Relaxed surfaces of GaZn2Mg9Se12 (Cm)

Miller indices refer to the conventional cell with roughly a = 24.9 Å, b = 8.3 Å, c = 11.7 Å, beta = 90.0°. A slab's termination, or an adsorbate's site, needn't be the most stable one. Unless it was free, the lattice is the bulk crystal's, which may come from another functional.

A (100) slab (2 Ga, 18 Mg, 24 Se and 4 Zn atoms), relaxed in r2SCAN with the first 17 atoms held:
48
Lattice="8.3465 0 0 0 11.7823 0 0 0 26.1603" pbc="T T F"
Se 4.173 1.449 11.325
Mg 2.066 2.896 11.339
Mg 6.281 2.896 11.339
Se 0 7.31 11.449
Se 4.173 7.311 11.352
Mg 2.132 8.866 11.411
Mg 6.214 8.866 11.411
Se 0 1.392 11.457
Se 1.987 4.471 13.447
Se 6.36 4.471 13.447
Ga 0 5.883 13.436
Mg 4.173 0.071 13.514
Mg 4.173 5.91 13.48
Se 2.044 10.357 13.475
Se 6.302 10.357 13.475
Zn 0 11.776 13.512
Se 0 7.272 15.429
Se 4.173 1.228 7.12
Se 0 1.38 7.119
Se 4.173 7.125 7.138
Se 0 7.293 7.132
Mg 2.127 2.55 7.631
Mg 6.22 2.55 7.631
Mg 2.131 8.455 7.651
Mg 6.215 8.455 7.651
Mg 0 5.864 9.229
Zn 4.173 0.05 9.258
Se 2.152 4.457 9.296
Se 6.195 4.457 9.296
Zn 4.173 5.928 9.259
Se 2.153 10.35 9.312
Se 6.194 10.35 9.312
Mg 0 11.78 9.263
Se 0 1.424 15.524
Se 4.173 1.56 15.504
Se 4.173 7.318 15.558
Mg 2.085 2.925 15.694
Mg 6.261 2.925 15.694
Mg 2.128 8.899 15.656
Mg 6.218 8.899 15.656
Zn 4.173 5.47 17.138
Mg 0 5.563 17.318
Mg 0 11.308 17.311
Se 2.153 4.394 17.779
Se 6.194 4.394 17.779
Se 2.133 10.167 17.768
Se 6.214 10.167 17.768
Ga 4.173 0.113 18.196

A (100) slab (2 Ga, 18 Mg, 24 Se and 4 Zn atoms), relaxed in r2SCAN with the first 16 atoms held:
48
Lattice="8.3465 0 0 0 11.7823 0 0 0 24.8878" pbc="T T F"
Se 2.16 4.434 11.416
Se 6.186 4.434 11.416
Mg 0 5.799 11.36
Zn 4.173 5.868 11.397
Se 2.171 10.308 11.434
Se 6.175 10.308 11.434
Mg 0 11.73 11.368
Zn 4.173 11.759 11.409
Se 4.173 1.421 13.424
Mg 2.066 2.868 13.438
Mg 6.281 2.868 13.438
Se 0 7.282 13.548
Se 4.173 7.283 13.451
Mg 2.132 8.838 13.51
Mg 6.214 8.838 13.51
Se 0 1.364 13.557
Se 2.06 4.393 7.112
Se 6.286 4.393 7.112
Se 2.039 10.275 7.072
Se 6.308 10.275 7.072
Mg 4.173 11.412 7.642
Mg 4.173 5.626 7.673
Zn 0 5.392 7.755
Ga 0 10.863 8.45
Mg 2.1 2.965 9.215
Mg 6.247 2.965 9.215
Mg 2.027 8.88 9.217
Mg 6.32 8.88 9.217
Se 0 7.262 9.306
Se 4.173 1.445 9.429
Se 0 1.559 9.386
Se 4.173 7.394 9.473
Zn 0 0.016 15.633
Mg 4.173 0.009 15.591
Se 2.039 4.416 15.567
Se 6.308 4.416 15.567
Ga 0 5.851 15.561
Mg 4.173 5.903 15.606
Se 2.03 10.337 15.61
Se 6.317 10.337 15.61
Mg 2.05 2.5 17.245
Mg 6.297 2.5 17.245
Mg 2.097 8.441 17.242
Mg 6.25 8.441 17.242
Se 0 7.091 17.67
Se 0 1.206 17.778
Se 4.173 1.349 17.778
Se 4.173 7.204 17.809

A (010) slab (6 Ga, 54 Mg, 72 Se and 12 Zn atoms), relaxed in r2SCAN with the first 48 atoms held:
144
Lattice="11.7823 0 0 -0.0283 25.078 0 0 0 24.8532" pbc="T T F"
Se 4.471 8.334 11.333
Se 10.322 16.761 11.349
Mg 8.833 2.104 11.427
Mg 2.896 6.226 11.412
Se 10.357 8.362 11.391
Se 10.238 12.487 11.365
Mg 2.958 14.632 11.406
Mg 8.819 14.643 11.439
Se 4.448 16.743 11.36
Mg 8.852 18.837 11.388
Mg 8.812 22.947 11.401
Mg 2.887 23.006 11.4
Se 4.439 25.065 11.401
Mg 2.972 2.093 11.46
Se 4.462 4.204 11.507
Se 10.337 4.222 11.518
Mg 8.866 6.298 11.479
Mg 8.826 10.408 11.466
Mg 2.901 10.467 11.466
Se 4.453 12.526 11.465
Mg 2.882 18.765 11.454
Se 4.457 20.873 11.533
Se 10.342 20.901 11.475
Se 10.224 25.026 11.502
Mg 5.897 0.028 13.52
Se 1.425 2.149 13.52
Se 7.31 2.174 13.52
Zn 0.005 4.197 13.52
Zn 5.896 4.185 13.52
Se 1.449 6.212 13.52
Se 7.311 6.239 13.52
Mg 0.071 8.401 13.52
Mg 5.91 8.367 13.52
Se 1.505 10.44 13.52
Se 7.277 10.516 13.52
Zn 5.829 12.572 13.52
Ga 10.812 13.887 13.52
Se 7.255 14.586 13.52
Se 1.574 14.68 13.52
Mg 5.813 16.687 13.52
Mg 11.744 16.695 13.52
Se 1.378 18.883 13.52
Se 7.296 18.875 13.52
Zn -0.021 20.938 13.52
Ga 5.869 20.862 13.52
Se 1.438 22.932 13.52
Se 7.258 22.855 13.52
Mg -0.016 25.063 13.52
Se 8.933 25.072 5.7
Se 4.477 12.544 7.15
Se 10.326 12.549 7.124
Se 4.639 0.017 7.193
Se 10.288 4.023 7.217
Se 4.514 4.167 7.157
Se 10.495 8.319 7.191
Se 4.6 16.729 7.176
Se 10.494 16.771 7.173
Se 4.479 20.908 7.195
Se 10.286 21.051 7.166
Mg 8.973 1.803 7.295
Se 4.633 8.331 7.3
Mg 8.93 23.227 7.262
Mg 9.246 6.203 7.648
Mg 9.208 18.88 7.648
Mg 3.306 2.037 7.722
Mg 3.276 6.205 7.732
Mg 9.237 10.401 7.691
Mg 3.298 10.458 7.739
Mg 3.285 14.683 7.685
Mg 9.199 14.707 7.694
Mg 3.296 18.796 7.702
Mg 3.304 23.046 7.7
Ga 11.366 0.02 8.985
Mg 11.714 20.985 9.248
Zn 5.881 0.005 9.287
Se 7.357 2.02 9.342
Mg 5.862 4.084 9.31
Mg 11.72 4.081 9.303
Ga 5.895 8.314 9.334
Zn 11.728 8.343 9.293
Mg 5.852 12.585 9.289
Mg 11.733 12.55 9.259
Zn 5.843 16.756 9.267
Zn 11.727 16.779 9.268
Se 7.306 18.763 9.342
Mg 5.92 20.946 9.276
Se 1.396 23.08 9.345
Se 7.325 23.077 9.332
Se 1.438 2.023 9.405
Se 1.364 6.301 9.354
Se 7.307 6.329 9.366
Se 7.269 10.34 9.359
Se 1.392 10.382 9.36
Se 1.385 14.702 9.353
Se 7.286 14.711 9.354
Se 1.387 18.799 9.359
Se 4.382 4.164 15.47
Se 4.399 12.532 15.528
Se 4.413 20.906 15.465
Se 10.308 20.929 15.541
Se 4.453 0.023 15.622
Mg 8.865 2.005 15.64
Se 10.329 4.166 15.553
Mg 8.874 6.236 15.597
Se 4.41 8.337 15.633
Se 10.323 8.346 15.613
Mg 8.8 10.387 15.621
Mg 2.846 10.486 15.631
Mg 2.856 18.799 15.645
Se 10.352 25.073 15.639
Mg 2.829 2.043 15.718
Mg 2.854 6.187 15.685
Mg 2.928 14.665 15.695
Mg 8.734 14.695 15.715
Se 4.426 16.755 15.651
Se 10.277 16.767 15.669
Mg 8.811 18.876 15.74
Mg 2.841 23.065 15.701
Mg 8.849 23.061 15.702
Se 10.096 12.518 15.778
Ga 6.239 8.303 17.129
Zn 6.305 0.03 17.174
Mg 6.147 4.075 17.215
Zn 0.427 8.393 17.155
Mg 6.21 12.583 17.241
Zn 0.401 16.719 17.171
Zn 6.258 16.775 17.219
Mg 0.384 4.151 17.323
Mg 0.32 12.536 17.251
Mg 0.384 20.91 17.291
Mg 6.18 20.959 17.304
Se 7.437 2.043 17.797
Se 7.334 6.339 17.753
Se 1.491 6.382 17.807
Se 7.299 10.275 17.792
Se 1.522 10.399 17.804
Se 1.484 14.685 17.789
Se 1.514 18.71 17.796
Se 7.349 18.795 17.83
Se 7.371 23.089 17.802
Se 1.605 2.109 17.88
Se 7.316 14.733 17.861
Se 1.638 22.937 17.86
Ga 11.653 25.041 18.288

A (31-2) slab (6 Ga, 54 Mg, 72 Se and 12 Zn atoms), relaxed in r2SCAN with the first 48 atoms held:
144
Lattice="17.6955 0 0 5.9231 16.6999 0 0 0 24.8993" pbc="T T F"
Se 11.307 7.008 11.336
Se 21.148 9.795 11.333
Se 13.309 12.578 11.343
Mg 6.815 0.693 11.396
Se 9.351 1.435 11.356
Mg 16.709 3.467 11.439
Se 19.182 4.214 11.361
Se 15.181 5.496 11.374
Mg 8.875 6.258 11.438
Mg 4.857 7.659 11.425
Mg 18.656 9.037 11.421
Mg 14.766 10.438 11.411
Mg 10.849 11.841 11.412
Mg 6.878 13.263 11.407
Mg 16.785 15.97 11.411
Se 13.295 0.022 11.482
Mg 2.961 2.104 11.454
Se 5.437 2.844 11.481
Mg 12.745 4.876 11.46
Se 7.379 8.404 11.529
Se 17.245 11.216 11.466
Se 9.369 13.924 11.479
Mg 20.743 14.612 11.459
Se 5.446 15.292 11.458
Ga 16.047 7.855 12.16
Se 2.477 0.648 13.534
Zn 13.783 1.408 13.491
Se 16.166 2.059 13.531
Mg 9.857 2.824 13.543
Se 12.331 3.429 13.526
Zn 5.902 4.172 13.513
Se 8.299 4.864 13.491
Mg 1.99 5.536 13.514
Se 4.488 6.199 13.494
Mg 11.776 8.299 13.514
Se 14.165 9.087 13.529
Ga 7.842 9.72 13.528
Se 10.178 10.387 13.519
Mg 21.578 11.101 13.49
Se 6.442 11.715 13.515
Zn 17.72 12.528 13.507
Se 20.109 13.193 13.525
Mg 13.779 13.926 13.504
Se 16.301 14.553 13.468
Zn 9.833 15.333 13.458
Se 12.208 16.002 13.464
Mg 23.605 16.686 13.46
Se 18.301 7.649 13.567
Se 23.085 15.211 6.688
Se 5.4 2.878 7.092
Se 15.298 5.646 7.079
Se 3.541 9.984 7.148
Se 17.252 11.233 7.144
Se 13.359 12.755 7.145
Se 13.32 0.115 7.151
Se 1.608 4.49 7.184
Se 11.396 7.125 7.153
Se 7.404 8.368 7.237
Se 9.376 14.016 7.176
Ga 0.334 0.829 7.346
Se 9.398 1.627 7.285
Mg 2.962 2.426 7.643
Mg 6.939 1.046 7.682
Mg 16.922 3.828 7.674
Mg 12.944 5.247 7.679
Mg 9.047 6.578 7.668
Mg 4.978 8.035 7.69
Mg 18.862 9.41 7.66
Mg 14.857 10.827 7.658
Mg 10.99 12.216 7.7
Mg 6.979 13.602 7.682
Mg 20.839 14.963 7.68
Mg 16.892 16.359 7.715
Mg 15.751 6.939 9.248
Zn 11.809 8.338 9.234
Mg 13.858 1.357 9.316
Se 16.307 2.005 9.314
Ga 9.83 2.763 9.348
Mg 5.816 4.116 9.26
Zn 1.974 5.554 9.297
Se 18.275 7.6 9.306
Se 14.168 9.028 9.289
Mg 7.884 9.783 9.287
Se 10.379 10.376 9.346
Zn 21.622 11.136 9.26
Mg 17.727 12.527 9.288
Zn 13.761 13.871 9.269
Se 16.159 14.596 9.33
Mg 9.813 15.345 9.308
Se 12.352 15.933 9.328
Se 2.395 0.689 9.38
Se 12.174 3.43 9.356
Se 8.39 4.761 9.358
Se 4.396 6.245 9.365
Se 6.33 11.81 9.359
Se 20.22 13.185 9.365
Se 5.452 2.731 15.481
Se 15.224 5.491 15.486
Se 7.365 8.351 15.485
Se 17.202 11.137 15.501
Se 9.336 13.895 15.464
Se 19.117 16.684 15.453
Se 9.352 1.493 15.635
Mg 2.976 2.094 15.612
Mg 16.688 3.509 15.63
Se 1.49 4.168 15.645
Mg 8.878 6.201 15.649
Se 11.314 6.942 15.62
Mg 4.839 7.609 15.636
Se 3.47 9.772 15.633
Se 13.235 12.496 15.578
Se 23.094 15.289 15.635
Mg 6.931 0.541 15.694
Mg 12.833 4.834 15.721
Mg 18.677 9.036 15.692
Mg 14.711 10.427 15.678
Mg 10.828 11.791 15.718
Mg 6.92 13.143 15.698
Mg 20.541 14.57 15.669
Mg 16.582 15.936 15.694
Ga 14.082 14.829 16.482
Ga 17.783 0.345 17.102
Zn 19.782 5.996 17.139
Mg 15.832 7.2 17.144
Zn 11.998 8.722 17.138
Mg 13.765 1.668 17.199
Zn 9.978 3.236 17.168
Mg 6.015 4.46 17.217
Zn 21.776 11.541 17.158
Mg 9.957 15.561 17.236
Mg 7.997 10.038 17.306
Mg 17.798 12.828 17.285
Se 2.302 0.702 17.757
Se 16.276 1.986 17.775
Se 8.41 4.939 17.794
Se 4.383 6.297 17.756
Se 18.24 7.662 17.801
Se 14.244 9.056 17.788
Se 10.403 10.387 17.8
Se 6.361 11.865 17.811
Se 20.246 13.228 17.805
Se 12.238 3.528 17.854
Se 16.238 14.643 17.886
Se 12.244 16.08 17.904
